Relaxed surfaces of SmIr15La16O48 (P-1)

Miller indices refer to the conventional cell with roughly a = 11.7 Å, b = 9.6 Å, c = 12.5 Å, alpha = 120.0°, beta = 61.9°, gamma = 90.1°. A slab's termination, or an adsorbate's site, needn't be the most stable one. Unless it was free, the lattice is the bulk crystal's, which may come from another functional.

A (11-1) slab (30 Ir, 32 La, 96 O and 2 Sm atoms), relaxed in r2SCAN with the first 59 atoms held:
160
Lattice="11.337 0 0 3.2046 14.9468 0 0 0 27.7098" pbc="T T F"
La 12.095 11.699 11.574
Ir 6.066 2.58 11.668
Ir 11.753 2.581 11.703
La 3.169 8.49 11.774
O 11.934 9.285 11.842
O 2.105 3.746 11.857
O 5.634 8.762 12.219
La 9.348 9.023 12.173
O 13.681 13.455 12.19
O 1.458 0.949 12.445
O 4.356 1.622 12.427
O 8.186 13.72 12.422
Ir 6.423 14.813 12.436
Ir 12.103 14.779 12.363
O 5.25 13.077 12.468
O 7.303 1.178 12.599
La 11.58 5.646 12.714
O 3.971 6.005 12.741
O 8.988 5.385 13.049
O 7.467 10.888 13.061
La 8.847 2.995 13.202
La 6.354 6.228 13.187
Ir 3.534 12.085 13.194
Ir 9.202 12.085 13.194
O 6.213 3.839 13.34
O 10.938 13.282 13.328
O 11.23 3.218 13.647
La 3.62 3.577 13.675
O 7.898 8.045 13.79
O 2.405 8.275 13.943
O 13.155 11.093 13.92
O 10.845 7.602 13.962
Ir 6.302 9.391 14.026
Ir 11.982 9.357 13.953
O 10.219 10.45 13.967
La 5.853 0.201 14.216
O 9.567 0.461 14.169
O 4.724 10.715 14.199
O 1.758 5.478 14.532
O 6.471 14.885 14.547
La 0.694 0.733 14.614
Ir 3.448 6.642 14.686
Ir 9.134 6.643 14.721
La 6.31 12.472 14.814
O 5.162 7.842 14.888
O 3.665 13.281 14.921
O 8.664 12.715 15.137
La 12.423 12.927 15.208
O 2.206 2.555 15.268
Ir 6.23 3.975 15.448
O 5.135 2.155 15.508
O 7.929 2.911 15.465
Ir 12.007 3.931 15.469
O 4.43 5.016 15.466
O 7.392 5.711 15.475
O 10.37 5.232 15.652
La 3.325 9.637 15.755
O 7.079 10.056 15.86
O 12.057 9.423 16.064
O 11.134 2.249 7.14
Ir 10.604 0.612 7.497
Ir 5.584 0.397 7.645
O 4.135 1.536 7.686
O 7.617 13.814 7.672
O 12.985 14.013 7.709
O 10.383 14.192 7.798
O 6.759 1.931 7.864
Ir 11.613 12.722 7.959
O 6.896 6.568 8.14
Ir 6.272 12.614 8.088
O 13.004 11.477 8.21
O 10.172 11.582 8.179
O 4.615 11.827 8.254
La 2.578 6.913 8.365
O 11.633 6.563 8.544
La 9.198 7.11 8.516
Ir 3.204 10.556 8.745
La 11.563 3.961 8.822
O 9.086 4.747 8.891
O 10.495 9.032 8.947
La 6.648 4.426 8.98
O 2.523 4.614 9.033
Ir 9.045 10.359 8.987
O 7.492 11.62 9.316
O 2.139 8.899 9.448
O 4.668 9.58 9.535
La 8.207 1.131 9.57
Sm 6.117 7.852 9.801
O 1.036 1.942 9.872
La 3.499 2.003 9.87
O 4.182 6.732 10.006
O 8.027 9.051 10.013
Ir 11.723 7.935 10.136
La 8.89 13.589 10.208
O 5.878 1.152 10.296
O 6.28 14.613 10.428
La 3.84 14.61 10.538
O 4.828 3.941 10.602
O 11.312 13.998 10.638
O 7.848 3.361 10.85
Ir 3.179 5.226 10.9
Ir 8.944 5.155 10.935
O 7.128 6.113 10.905
O 10.013 6.979 10.927
O 10.771 4.215 10.954
O 1.686 6.654 11.146
La 5.806 11.073 11.196
O 10.097 1.253 11.354
O 9.728 11.449 11.367
O 3.405 10.977 11.548
La 11.802 7.067 16.241
La 9.426 10.219 16.181
O 10.408 14.86 16.223
Ir 3.38 1.178 16.284
Sm 9.059 1.204 16.289
O 10.949 2.417 16.29
O 9.222 7.774 16.374
O 2.872 7.259 16.508
La 6.777 7.763 16.737
O 10.955 12.067 16.885
O 2.722 11.541 17.013
Ir 3.806 13.274 17.022
O 13.433 14.354 17.001
O 1.695 0.183 17.119
O 5.595 12.219 17.06
Ir 9.307 13.377 17.051
O 1.444 4.624 17.303
O 7.702 14.666 17.279
O 6.175 3.955 17.5
La 8.673 4.359 17.478
La 3.83 4.641 17.661
O 4.922 9.37 17.685
Ir 12.303 10.679 17.735
La 6.08 1.531 17.882
Ir 6.633 10.637 17.869
O 3.484 2.307 18.059
O 8.229 11.912 18.095
O 8.311 2.057 18.226
La 0.866 2.316 18.3
Ir 3.631 7.769 18.441
O 10.547 9.832 18.384
O 7.925 9.167 18.514
O 2.262 9.275 18.493
O 10.639 4.383 18.716
Ir 11.943 5.784 18.834
La 6.246 13.626 18.813
O 9.918 14.046 18.939
O 5.059 6.566 18.959
O 3.868 13.269 19.109
O 2.439 6.37 19.163
Ir 9.565 8.299 19.19
La 3.739 10.926 19.276
La 13.056 14.367 19.298
O 12.495 11.878 19.447
Ir 6.772 6.369 19.484
La 10.112 11.824 19.516
O 11.027 7.185 19.589
O 11.169 1.032 19.736
O 6.058 11.432 19.65
O 8.421 6.906 19.784
